Relaxed point defects in InAl11O17 (P63/mmc)

Each is one defect in a periodic cell, named by the atoms that it adds and removes. Nearby atoms may have rearranged, and its site needn't be the most stable one. Unless it was free, the lattice is the bulk crystal's, which may come from another functional.

O in place of one Al atom (Al65In6O103, charge -1), loosely relaxed in r2SCAN:
174
Lattice="8.3958 4.8473 0 0 9.6946 0 0 0 22.8552" pbc="T T T"
Al 0.018 0.086 0.048
Al 2.802 4.874 0.004
Al 5.63 9.72 0.012
Al 0.016 6.501 0.563
Al 5.617 6.463 0.559
Al 2.811 11.307 0.565
O 2.8 3.326 1.13
O 6.986 5.502 1.059
O 4.123 5.623 1.112
O 1.519 5.697 1.093
O 0.015 8.219 1.138
O 5.644 8.169 1.143
O 1.439 10.347 1.068
O 4.308 10.468 1.12
O 6.91 10.552 1.093
O 5.572 3.237 1.245
O 0.013 3.437 1.224
O 2.86 8.085 1.246
Al 6.961 4.112 2.299
Al 1.475 8.958 2.319
Al 1.362 3.992 2.409
Al 4.192 4.048 2.393
Al 2.789 6.485 2.371
Al 7.076 8.818 2.437
Al 4.241 8.896 2.406
Al 5.653 11.328 2.375
O 2.793 4.87 3.156
O 0.009 9.676 3.249
O 5.648 9.712 3.161
O 0.022 4.863 3.307
O 5.595 4.855 3.293
O 1.427 7.345 3.262
O 4.17 7.291 3.294
O 2.842 9.706 3.295
O 4.278 12.143 3.305
O 7.008 12.196 3.266
O 1.499 2.531 3.459
O 6.965 7.385 3.551
Al 0.019 6.49 3.978
Al 5.535 6.481 4.032
Al 2.902 11.328 4.015
O 8.321 14.319 4.744
In 0.075 1.866 4.792
In 5.965 13.124 5.506
In 2.447 8.056 5.608
O 2.381 1.564 5.697
O 5.855 6.323 5.727
O 0.081 6.599 5.694
Al 2.73 1.624 7.415
Al 5.612 6.463 7.433
Al 8.385 11.311 7.403
O 1.353 2.444 8.149
O 4.165 2.425 8.103
O 1.394 7.287 8.144
O 4.185 7.278 8.116
O 6.999 7.289 8.147
O 2.777 9.694 8.135
O 8.379 9.701 8.128
O 6.98 12.129 8.138
O 5.583 4.843 8.159
O 2.782 4.858 8.217
O 8.38 4.86 8.219
O 5.58 9.703 8.211
Al 4.181 4.031 8.984
Al 6.976 4.038 9.009
Al 1.367 4.054 8.987
Al 2.794 6.478 8.997
Al 8.374 6.486 9.017
Al 1.39 8.893 9.014
Al 4.179 8.888 8.985
Al 6.993 8.9 8.985
Al 5.569 11.328 8.974
O 5.575 3.231 10.151
O 2.79 8.088 10.156
O 8.38 8.095 10.169
O 1.302 0.768 10.294
O 2.788 3.337 10.286
O 1.468 5.617 10.29
O 4.099 5.623 10.29
O 7.068 5.618 10.298
O 5.578 8.184 10.286
O 4.265 10.467 10.283
O 6.899 10.463 10.286
O 8.382 13.034 10.292
Al 2.786 1.628 10.839
Al 5.582 6.476 10.842
Al 8.38 11.317 10.837
Al 2.787 4.858 11.404
Al 8.383 4.859 11.417
Al 5.584 9.707 11.401
Al 5.584 3.24 11.971
Al 2.789 8.09 11.975
Al 8.385 8.094 11.98
O 1.474 4.098 12.534
O 4.106 4.1 12.53
O 7.066 4.097 12.532
O 2.789 6.38 12.532
O 8.387 6.381 12.537
O 1.307 8.945 12.532
O 4.269 8.947 12.531
O 6.901 8.947 12.533
O 5.585 11.226 12.53
O 2.789 1.629 12.66
O 5.589 6.476 12.663
O 8.386 11.322 12.659
Al 1.397 0.826 13.819
Al 2.791 3.238 13.817
Al 1.385 5.672 13.818
Al 4.196 5.672 13.817
Al 6.981 5.674 13.821
Al 5.589 8.086 13.818
Al 4.183 10.52 13.816
Al 6.994 10.518 13.817
Al 8.387 12.929 13.819
O 2.791 4.86 14.601
O 8.387 4.859 14.601
O 5.588 9.708 14.601
O 1.402 2.431 14.691
O 4.181 2.432 14.689
O 5.589 4.873 14.689
O 1.383 7.279 14.689
O 4.2 7.279 14.688
O 6.98 7.28 14.693
O 2.79 9.72 14.689
O 8.388 9.718 14.686
O 6.997 12.124 14.686
Al 5.592 3.245 15.416
Al 2.793 8.093 15.416
Al 8.391 8.095 15.42
O 0.01 3.244 17.134
O 5.602 3.254 17.129
O 2.8 8.102 17.13
In 2.786 1.64 17.208
In 5.6 6.479 17.215
In 8.394 11.342 17.234
Al 0.011 3.252 18.847
Al 5.609 3.257 18.842
Al 2.807 8.106 18.842
O 1.389 7.286 19.548
O 7.03 12.133 19.549
O 1.429 2.438 19.56
O 4.193 2.444 19.556
O 0.013 4.891 19.554
O 5.609 4.892 19.557
O 4.227 7.292 19.553
O 6.991 7.285 19.56
O 2.814 9.738 19.562
O 0.014 0.036 19.655
O 2.813 4.874 19.653
O 5.609 9.721 19.654
Al 1.416 0.833 20.462
Al 2.808 3.255 20.455
Al 1.409 5.685 20.451
Al 4.213 5.688 20.451
Al 7.007 5.682 20.461
Al 0.012 8.11 20.464
Al 5.611 8.103 20.455
Al 4.211 10.536 20.454
Al 7.012 10.531 20.452
O 2.817 1.644 21.59
O 0.014 6.486 21.591
O 5.605 6.493 21.586
O 0.014 1.565 21.741
O 1.502 4.115 21.715
O 4.129 4.115 21.726
O 2.818 6.401 21.71
O 1.321 8.945 21.703
O 4.299 8.959 21.733
O 6.923 8.963 21.715
O 5.604 11.247 21.711
O 7.104 13.791 21.702
Al 0.014 3.28 22.335
Al 5.617 3.264 22.286
Al 2.808 8.113 22.289

O in place of one Al atom (Al65In6O103, charge -3), loosely relaxed in r2SCAN:
174
Lattice="8.3958 4.8473 0 0 9.6946 0 0 0 22.8552" pbc="T T T"
Al 2.792 4.858 0.018
Al 5.596 9.703 0.016
Al 8.39 14.522 0.036
Al 2.795 1.616 0.603
Al 5.593 6.464 0.6
Al 8.392 11.309 0.564
O 2.794 3.33 1.18
O 1.477 5.621 1.173
O 4.11 5.612 1.185
O 7.067 5.598 1.191
O 5.594 8.177 1.179
O 1.319 10.446 1.191
O 4.279 10.459 1.185
O 6.912 10.466 1.171
O 8.392 13.012 1.181
O 5.591 3.234 1.29
O 2.797 8.083 1.29
O 8.393 8.078 1.267
Al 1.388 4.038 2.407
Al 4.194 4.042 2.424
Al 6.986 4.041 2.428
Al 2.793 6.471 2.423
Al 8.392 6.47 2.415
Al 1.402 8.889 2.429
Al 4.195 8.889 2.422
Al 7 8.886 2.406
Al 5.595 11.318 2.423
O 8.392 4.849 3.236
O 2.788 4.85 3.23
O 5.601 9.697 3.229
O 1.378 2.438 3.308
O 4.213 2.438 3.317
O 5.589 4.83 3.323
O 1.416 7.287 3.321
O 4.177 7.286 3.316
O 7.012 7.285 3.308
O 2.8 9.677 3.323
O 8.392 9.678 3.303
O 6.973 12.133 3.32
Al 2.794 1.624 4.007
Al 5.597 6.471 4.006
Al 8.393 11.31 4.003
O 2.792 1.632 5.709
In 0.011 3.249 5.71
In 5.607 3.249 5.704
O 5.599 6.479 5.708
In 2.809 8.097 5.7
O 8.393 11.31 5.705
Al 2.803 1.639 7.411
Al 0.005 6.483 7.408
Al 5.603 6.486 7.41
O 1.387 2.458 8.104
O 4.221 2.457 8.101
O 0.006 4.848 8.103
O 5.602 4.85 8.102
O 1.421 7.306 8.099
O 4.186 7.305 8.103
O 7.02 7.305 8.101
O 2.806 9.697 8.103
O 6.986 12.154 8.101
O 0.006 0.028 8.181
O 2.801 4.871 8.182
O 5.606 9.718 8.182
Al 0.005 1.646 8.999
Al 1.399 4.061 9
Al 4.205 4.062 8.994
Al 7 4.064 8.994
Al 2.802 6.491 8.993
Al 1.408 8.911 8.993
Al 4.203 8.909 8.995
Al 7.008 8.907 8.999
Al 5.605 11.338 8.993
O 0.005 3.257 10.139
O 5.604 3.258 10.133
O 2.804 8.104 10.133
O 1.325 0.787 10.234
O 2.804 3.351 10.234
O 1.483 5.637 10.236
O 4.116 5.632 10.233
O 7.082 5.635 10.234
O 0.005 8.206 10.233
O 5.604 8.198 10.234
O 4.291 10.48 10.234
O 6.924 10.484 10.236
Al 2.809 1.64 10.819
Al 0.006 6.499 10.825
Al 5.597 6.487 10.82
Al 0.006 0.03 11.396
Al 2.799 4.874 11.395
Al 5.609 9.722 11.395
Al 0.006 3.258 12.007
Al 5.603 3.265 11.983
Al 2.802 8.112 11.982
O 0.006 1.54 12.469
O 1.494 4.117 12.468
O 4.112 4.112 12.466
O 7.082 4.132 12.472
O 2.792 6.397 12.471
O 1.323 8.978 12.471
O 4.294 8.959 12.465
O 6.913 8.964 12.468
O 5.612 11.244 12.471
O 0.005 6.544 12.6
O 5.569 6.474 12.596
O 2.837 11.321 12.594
Al 1.419 0.832 13.799
Al 2.807 3.251 13.793
Al 1.411 5.727 13.805
Al 4.219 5.69 13.81
Al 6.985 5.676 13.8
Al 0.005 8.095 13.833
Al 5.596 8.099 13.791
Al 4.186 10.538 13.808
Al 6.995 10.575 13.809
O 2.807 4.88 14.541
O 5.599 9.727 14.54
O 0.005 0.03 14.557
O 1.477 2.406 14.598
O 4.22 2.461 14.619
O 5.594 4.846 14.611
O 0.006 5.008 14.581
O 1.423 7.331 14.633
O 4.184 7.308 14.619
O 6.925 7.252 14.599
O 2.81 9.692 14.608
O 6.983 12.18 14.635
Al 5.598 3.262 15.438
Al 2.804 8.109 15.437
In 0.001 3.371 15.812
O 5.523 3.224 17.141
O 2.871 8.075 17.141
In 2.815 1.789 17.175
In 5.578 6.683 17.19
O 1.279 3.317 17.422
O 7.107 8.226 17.418
Al 8.39 8.126 18.714
Al 5.585 3.239 18.843
Al 2.798 8.087 18.844
O 4.177 2.434 19.639
O 1.409 7.28 19.622
O 4.205 7.283 19.641
O 8.392 9.694 19.64
O 6.975 12.127 19.621
O 5.598 4.832 19.666
O 2.81 4.851 19.733
O 7.043 7.258 19.749
O 2.783 9.683 19.666
O 5.573 9.697 19.732
O 8.391 14.53 19.731
O 1.331 2.42 19.776
Al 1.38 5.661 20.418
Al 7.005 10.507 20.41
Al 8.39 12.897 20.437
Al 1.393 0.804 20.502
Al 2.763 3.223 20.473
Al 6.99 5.649 20.499
Al 4.21 5.665 20.48
Al 5.622 8.069 20.472
Al 4.174 10.513 20.482
O 8.391 11.326 21.631
O 5.574 6.452 21.676
O 2.813 11.298 21.68
O 1.483 4.107 21.808
O 4.107 4.091 21.808
O 8.385 6.331 21.845
O 2.801 6.376 21.794
O 1.311 8.93 21.807
O 4.279 8.938 21.807
O 6.903 8.946 21.801
O 5.584 11.221 21.794
O 7.073 13.776 21.805
Al 8.394 8.068 22.237
Al 5.587 3.233 22.298
Al 2.799 8.082 22.298

O in place of one Al atom (Al65In6O103, charge -2, atomic moments summing to 0.7 μB), loosely relaxed in r2SCAN:
174
Lattice="8.3958 4.8473 0 0 9.6946 0 0 0 22.8552" pbc="T T T"
Al 2.792 4.847 0.008
Al 0 9.663 0.022
Al 5.598 9.698 0.002
Al 8.393 11.302 0.546
Al 5.595 6.454 0.594
Al 2.796 11.301 0.593
O 1.476 5.61 1.145
O 6.913 10.459 1.143
O 2.794 3.32 1.157
O 4.11 5.601 1.161
O 7.071 5.588 1.167
O 5.596 8.169 1.153
O 1.321 10.436 1.167
O 4.282 10.45 1.158
O 8.395 13.001 1.155
O 2.8 8.073 1.274
O 8.393 8.069 1.257
O 5.593 12.921 1.276
Al 1.389 4.03 2.401
Al 4.195 4.034 2.415
Al 2.794 6.462 2.413
Al 8.394 6.459 2.407
Al 1.404 8.88 2.419
Al 4.197 8.881 2.411
Al 7.001 8.877 2.399
Al 5.598 11.31 2.413
Al 6.988 13.728 2.419
O 2.788 4.842 3.21
O 5.602 9.689 3.209
O 8.394 14.534 3.217
O 1.381 2.427 3.292
O 5.59 4.826 3.306
O 1.415 7.276 3.303
O 4.181 7.275 3.296
O 7.01 7.274 3.291
O 2.802 9.673 3.305
O 8.393 9.674 3.287
O 4.212 12.123 3.298
O 6.977 12.123 3.302
Al 2.795 1.617 4.004
Al 5.597 6.464 4.004
Al 8.394 11.304 4
O 2.793 1.634 5.709
In 0.01 3.24 5.712
In 5.609 3.239 5.703
O 5.594 6.484 5.709
In 2.809 8.089 5.7
O 8.391 11.315 5.707
Al 2.799 1.644 7.415
Al 0.001 6.489 7.413
Al 5.599 6.492 7.415
O 1.386 2.463 8.12
O 4.214 2.463 8.118
O 0.001 4.858 8.121
O 5.598 4.861 8.122
O 1.414 7.312 8.117
O 4.185 7.31 8.121
O 7.013 7.311 8.12
O 2.803 9.708 8.123
O 6.986 12.16 8.119
O 0.002 0.034 8.201
O 2.796 4.879 8.202
O 5.602 9.727 8.204
Al 0.001 1.653 9.009
Al 1.395 4.068 9.008
Al 4.2 4.069 9.002
Al 6.996 4.071 9.004
Al 2.797 6.499 9.003
Al 1.404 8.918 9.003
Al 4.199 8.916 9.005
Al 7.003 8.915 9.009
Al 5.601 11.347 9.003
O 5.6 3.266 10.147
O 2.799 8.111 10.149
O 0.001 3.263 10.153
O 1.321 0.795 10.259
O 2.8 3.358 10.257
O 1.478 5.644 10.263
O 4.11 5.639 10.257
O 7.079 5.642 10.26
O 0.003 8.213 10.26
O 5.597 8.208 10.259
O 4.288 10.49 10.259
O 6.919 10.493 10.264
Al 2.805 1.647 10.829
Al 0.001 6.507 10.842
Al 5.593 6.494 10.825
Al 0.004 0.037 11.41
Al 2.792 4.882 11.404
Al 5.604 9.734 11.406
Al 5.602 3.274 11.979
Al 2.798 8.118 11.983
Al 8.394 8.113 12.002
O 0.005 1.551 12.498
O 1.488 4.116 12.494
O 4.108 4.113 12.495
O 7.078 4.135 12.5
O 2.788 6.404 12.498
O 1.325 8.987 12.503
O 4.285 8.971 12.494
O 6.907 8.97 12.493
O 5.604 11.259 12.506
O 2.832 1.637 12.616
O 5.563 6.479 12.609
O 8.393 11.401 12.629
Al 1.417 0.831 13.812
Al 2.799 3.261 13.779
Al 1.41 5.744 13.824
Al 4.212 5.698 13.814
Al 6.979 5.678 13.801
Al 5.591 8.108 13.789
Al 4.181 10.539 13.814
Al 6.99 10.588 13.825
Al 0 8.104 13.856
O 1.508 2.395 14.645
O 2.803 4.883 14.563
O 5.586 4.858 14.642
O 8.393 4.889 14.583
O 0.004 5.033 14.613
O 6.903 7.246 14.617
O 4.189 7.312 14.637
O 5.594 9.735 14.563
O 4.185 2.455 14.673
O 1.422 7.345 14.666
O 2.81 9.724 14.665
O 6.974 12.19 14.68
Al 5.577 3.274 15.436
Al 2.815 8.121 15.443
In 0.007 3.353 15.767
O 5.283 3.182 17.144
O 2.971 8.121 17.144
In 2.995 2.089 17.18
In 5.562 6.708 17.191
O 1.326 3.323 17.396
O 7.185 8.166 17.408
Al 0.017 3.241 18.741
Al 2.814 8.084 18.843
Al 5.575 3.235 18.851
O 4.144 2.411 19.581
O 0.007 4.834 19.604
O 5.6 4.828 19.64
O 1.415 7.271 19.588
O 4.221 7.267 19.621
O 2.789 9.696 19.616
O 6.976 12.115 19.573
O 1.357 2.394 19.73
O 2.816 4.83 19.71
O 7.048 7.245 19.74
O 5.576 9.684 19.703
O 8.392 14.521 19.705
Al 1.387 5.651 20.396
Al 7.011 10.492 20.388
Al 8.393 12.887 20.414
Al 2.759 3.213 20.494
Al 6.996 5.636 20.496
Al 4.209 5.654 20.476
Al 5.63 8.06 20.475
Al 1.396 10.479 20.49
Al 4.179 10.493 20.472
O 8.39 11.313 21.597
O 5.577 6.44 21.661
O 2.816 11.289 21.657
O 0 1.477 21.822
O 1.482 4.085 21.783
O 4.107 4.07 21.779
O 2.805 6.363 21.768
O 1.321 8.919 21.775
O 4.281 8.927 21.777
O 6.907 8.938 21.779
O 5.582 11.217 21.756
O 7.076 13.762 21.778
Al 2.803 8.069 22.296
Al 8.39 8.058 22.253
Al 5.591 12.918 22.3

O in place of one In atom (Al66In5O103, charge -1), loosely relaxed in r2SCAN:
174
Lattice="8.3958 4.8473 0 0 9.6946 0 0 0 22.8552" pbc="T T T"
Al 5.595 6.369 0.558
Al 2.793 11.215 0.558
Al 8.392 11.22 0.576
O 2.8 3.236 1.083
O 1.485 5.517 1.095
O 4.117 5.516 1.094
O 7.075 5.512 1.093
O 5.591 8.084 1.084
O 1.313 10.359 1.094
O 4.271 10.362 1.094
O 6.903 10.365 1.097
O 8.392 12.935 1.097
O 2.788 7.992 1.239
O 8.393 7.981 1.217
O 5.601 12.839 1.24
Al 1.449 3.888 2.356
Al 4.217 3.951 2.402
Al 2.779 6.377 2.423
Al 8.392 6.382 2.435
Al 6.938 8.735 2.356
Al 1.399 8.799 2.388
Al 4.169 8.8 2.404
Al 5.61 11.225 2.426
Al 6.988 13.647 2.39
O 8.391 9.568 3.098
O 1.404 2.327 3.24
O 2.8 4.746 3.161
O 4.183 7.188 3.25
O 6.985 7.174 3.24
O 5.587 9.593 3.16
O 8.392 14.446 3.176
O 5.6 4.763 3.256
O 1.396 7.198 3.269
O 2.785 9.61 3.256
O 4.205 12.037 3.25
O 6.991 12.047 3.272
Al 5.589 6.395 4.011
Al 2.8 11.24 4.011
Al 8.393 11.443 4.211
O 0.001 4.86 4.595
O 5.556 6.28 5.715
O 2.831 11.141 5.715
In 5.729 3.424 5.787
O 0.017 7.199 5.831
In 2.653 8.241 5.788
Al 2.798 1.669 7.408
Al 5.599 6.518 7.407
Al 0.002 6.627 7.455
O 1.406 2.496 8.143
O 0.001 4.964 8.113
O 6.991 7.343 8.142
O 4.198 2.494 8.163
O 2.81 4.926 8.247
O 5.597 4.903 8.191
O 4.2 7.34 8.165
O 1.429 7.36 8.219
O 2.8 9.75 8.192
O 5.587 9.773 8.247
O 6.97 12.208 8.216
O 0.001 0.057 8.269
Al 0 1.707 8.967
Al 1.38 4.117 8.952
Al 4.195 4.094 9.035
Al 2.816 6.538 9.044
Al 4.203 8.941 9.033
Al 7.017 8.964 8.953
Al 5.583 11.385 9.041
Al 6.986 4.118 9.067
Al 1.413 8.966 9.069
O 0.001 3.31 10.146
O 5.585 3.299 10.208
O 2.813 8.146 10.21
O 1.32 0.825 10.331
O 2.808 3.391 10.32
O 1.483 5.668 10.321
O 4.11 5.675 10.329
O 7.079 5.673 10.331
O 0.001 8.243 10.345
O 5.591 8.238 10.32
O 4.288 10.523 10.328
O 6.916 10.516 10.32
Al 2.802 1.682 10.858
Al 0.001 6.522 10.858
Al 5.596 6.53 10.857
Al 0.001 0.072 11.438
Al 2.791 4.902 11.426
Al 5.607 9.75 11.425
Al 0.002 3.29 11.961
Al 5.596 3.287 12.008
Al 2.803 8.135 12.009
O 0.002 1.587 12.56
O 1.478 4.136 12.557
O 4.114 4.142 12.569
O 7.078 4.145 12.571
O 2.795 6.422 12.568
O 1.32 8.992 12.571
O 4.286 8.99 12.569
O 6.921 8.984 12.557
O 5.604 11.269 12.567
O 2.802 1.666 12.688
O 0.002 6.513 12.688
O 5.597 6.514 12.688
Al 1.408 0.86 13.834
Al 2.799 3.276 13.832
Al 1.394 5.705 13.832
Al 4.201 5.703 13.832
Al 6.99 5.707 13.835
Al 0.002 8.127 13.834
Al 5.6 8.123 13.832
Al 4.198 10.551 13.833
Al 7.005 10.553 13.831
O 0.002 0.055 14.629
O 2.796 4.896 14.629
O 5.603 9.743 14.629
O 1.421 2.461 14.718
O 4.183 2.461 14.714
O 0.001 4.906 14.722
O 5.596 4.905 14.724
O 1.382 7.31 14.716
O 4.215 7.308 14.714
O 6.978 7.308 14.717
O 2.802 9.753 14.724
O 7.017 12.157 14.716
Al 0.002 3.267 15.427
Al 5.598 3.266 15.431
Al 2.8 8.113 15.431
In 2.788 1.613 17.133
O 0.003 3.219 17.136
In 5.593 6.464 17.132
O 2.801 8.06 17.139
In 8.385 11.311 17.131
O 5.602 12.906 17.139
Al 2.795 8.019 18.848
Al 8.394 8.022 18.846
Al 5.596 12.866 18.848
O 1.408 2.346 19.556
O 2.797 4.775 19.647
O 5.595 4.8 19.559
O 1.384 7.192 19.56
O 4.208 7.194 19.555
O 6.982 7.194 19.555
O 2.795 9.648 19.56
O 5.594 9.622 19.647
O 8.393 9.647 19.567
O 4.182 12.041 19.555
O 7.006 12.039 19.561
O 8.393 14.466 19.644
Al 2.796 3.154 20.442
Al 1.394 5.587 20.445
Al 4.2 5.588 20.439
Al 6.991 5.585 20.439
Al 5.595 8.002 20.442
Al 1.398 10.432 20.439
Al 4.19 10.435 20.439
Al 6.996 10.434 20.446
Al 8.393 12.849 20.446
O 5.596 6.389 21.586
O 2.794 11.235 21.586
O 8.392 11.235 21.595
O 1.481 4.009 21.711
O 4.118 4.01 21.711
O 2.798 6.294 21.711
O 8.392 6.289 21.707
O 1.315 8.855 21.711
O 4.272 8.857 21.71
O 6.909 8.856 21.711
O 5.591 11.141 21.712
O 7.073 13.703 21.711
Al 2.794 8.001 22.286
Al 8.393 7.999 22.27
Al 5.596 12.848 22.287
Al 2.803 4.772 22.841
Al 5.586 9.619 22.842
Al 8.392 14.461 22.845

Al in place of one O atom (Al67In6O101, charge +1), loosely relaxed in r2SCAN:
174
Lattice="8.3958 4.8473 0 0 9.6946 0 0 0 22.8552" pbc="T T T"
Al 2.796 1.626 0.543
Al -0.001 6.466 0.543
Al 5.6 6.473 0.543
O 1.316 0.768 1.088
O 2.798 3.336 1.086
O 1.482 5.614 1.085
O 4.119 5.617 1.088
O 7.079 5.616 1.088
O 0 8.177 1.092
O 5.597 8.183 1.086
O 4.277 10.464 1.087
O 6.912 10.461 1.086
O -0.001 3.239 1.219
O 5.598 3.239 1.234
O 2.797 8.087 1.234
Al -0.001 1.63 2.385
Al 1.394 4.044 2.381
Al 4.204 4.045 2.388
Al 6.991 4.043 2.391
Al 2.798 6.478 2.388
Al 1.404 8.89 2.391
Al 4.191 8.892 2.387
Al 7.001 8.891 2.382
Al 5.596 11.325 2.388
O -0.001 0.009 3.165
O 2.798 4.855 3.162
O 5.596 9.703 3.162
O 1.388 2.439 3.258
O 4.208 2.438 3.262
O 0 4.842 3.256
O 5.597 4.844 3.264
O 1.41 7.283 3.265
O 4.187 7.286 3.262
O 7.007 7.286 3.258
O 2.798 9.691 3.264
O 6.985 12.131 3.264
Al 2.797 1.626 3.998
Al 0 6.467 3.999
Al 5.598 6.473 3.998
O 2.797 1.632 5.717
In 0.008 3.245 5.701
In 5.6 3.237 5.703
O 5.591 6.48 5.717
In 2.812 8.088 5.7
O 8.39 11.305 5.717
Al 2.799 1.628 7.434
Al -0.001 6.467 7.434
Al 5.596 6.476 7.434
O 1.39 2.438 8.18
O 4.209 2.441 8.175
O -0.001 4.842 8.179
O 5.598 4.848 8.174
O 1.406 7.285 8.173
O 4.186 7.288 8.174
O 7.004 7.286 8.18
O 2.797 9.696 8.174
O 6.988 12.132 8.174
O 2.797 4.858 8.266
O 8.395 4.858 8.277
O 5.596 9.705 8.266
Al 1.395 4.046 9.05
Al 4.203 4.049 9.044
Al 6.988 4.044 9.042
Al 2.797 6.479 9.044
Al 8.395 6.482 9.047
Al 1.407 8.891 9.041
Al 4.192 8.896 9.045
Al 6.999 8.893 9.049
Al 5.597 11.326 9.045
O -0.001 3.234 10.221
O 5.604 3.245 10.209
O 2.791 8.093 10.209
O 2.801 3.341 10.342
O 1.482 5.612 10.342
O 4.114 5.621 10.339
O 5.593 8.189 10.342
O 4.281 10.468 10.34
O 6.912 10.46 10.342
O 1.317 0.771 10.353
O 7.078 5.618 10.353
O 0 8.179 10.351
Al 2.802 1.632 10.876
Al -0.001 6.462 10.879
Al 5.592 6.479 10.876
Al 0 0.007 11.443
Al 2.8 4.858 11.458
Al 5.595 9.706 11.459
Al -0.001 3.24 12.039
Al 5.601 3.244 12.023
Al 2.795 8.091 12.023
O 0 1.512 12.624
O 1.482 4.093 12.6
O 4.124 4.104 12.587
O 7.1 4.103 12.614
O 2.801 6.381 12.587
O 6.913 8.941 12.601
O 1.297 8.95 12.613
O 4.271 8.952 12.587
O 5.595 11.229 12.588
O 2.788 1.635 12.708
O 5.608 6.483 12.706
O 8.395 11.305 12.711
Al 1.431 0.848 13.818
Al 6.966 5.697 13.818
Al 0 8.045 13.811
Al 2.786 3.243 13.879
Al 1.394 5.653 13.878
Al 4.201 5.664 13.853
Al 5.61 8.089 13.88
Al 4.195 10.511 13.854
Al 7.001 10.502 13.88
O 0.002 0.011 14.743
O 4.165 2.415 14.739
O 2.806 4.86 14.665
O 5.613 4.866 14.721
O 1.384 7.28 14.726
O 4.23 7.262 14.738
O 2.784 9.713 14.723
O 5.59 9.707 14.666
O 7.01 12.13 14.729
O 1.394 2.423 14.762
O 0 4.875 14.775
O 7.002 7.27 14.764
Al 5.573 3.227 15.427
Al 2.822 8.072 15.425
Al 0 3.263 15.572
Al 0.027 0.149 16.636
O 5.622 3.295 17.137
O 2.741 8.112 17.135
In 0.01 6.685 17.25
In 5.641 6.297 17.258
In 2.788 11.227 17.262
Al 0 3.242 18.698
Al 5.591 3.233 18.848
Al 2.805 8.079 18.847
O 1.411 2.421 19.491
O 4.169 2.413 19.526
O 0 4.871 19.491
O 5.601 4.878 19.54
O 1.376 7.263 19.534
O 4.225 7.261 19.528
O 6.983 7.267 19.488
O 2.796 9.724 19.537
O 7.018 12.111 19.534
O 2.807 4.858 19.625
O -0.001 9.692 19.639
O 5.589 9.705 19.623
Al 1.398 0.827 20.428
Al 2.786 3.238 20.413
Al 1.392 5.649 20.415
Al 4.201 5.665 20.441
Al 6.999 5.676 20.434
Al 5.608 8.085 20.409
Al 4.194 10.509 20.442
Al 7.003 10.496 20.413
Al 0 8.075 20.455
O 2.785 1.632 21.562
O -0.001 6.454 21.564
O 5.611 6.479 21.564
O 0 1.53 21.685
O 1.479 4.093 21.682
O 4.123 4.096 21.696
O 7.079 4.086 21.702
O 2.806 6.379 21.696
O 1.316 8.933 21.701
O 4.272 8.944 21.696
O 6.916 8.94 21.681
O 5.589 11.227 21.695
Al -0.001 3.241 22.258
Al 5.596 3.237 22.279
Al 2.799 8.085 22.278
Al 0 0.005 22.837
Al 2.8 4.855 22.829
Al 5.595 9.702 22.828
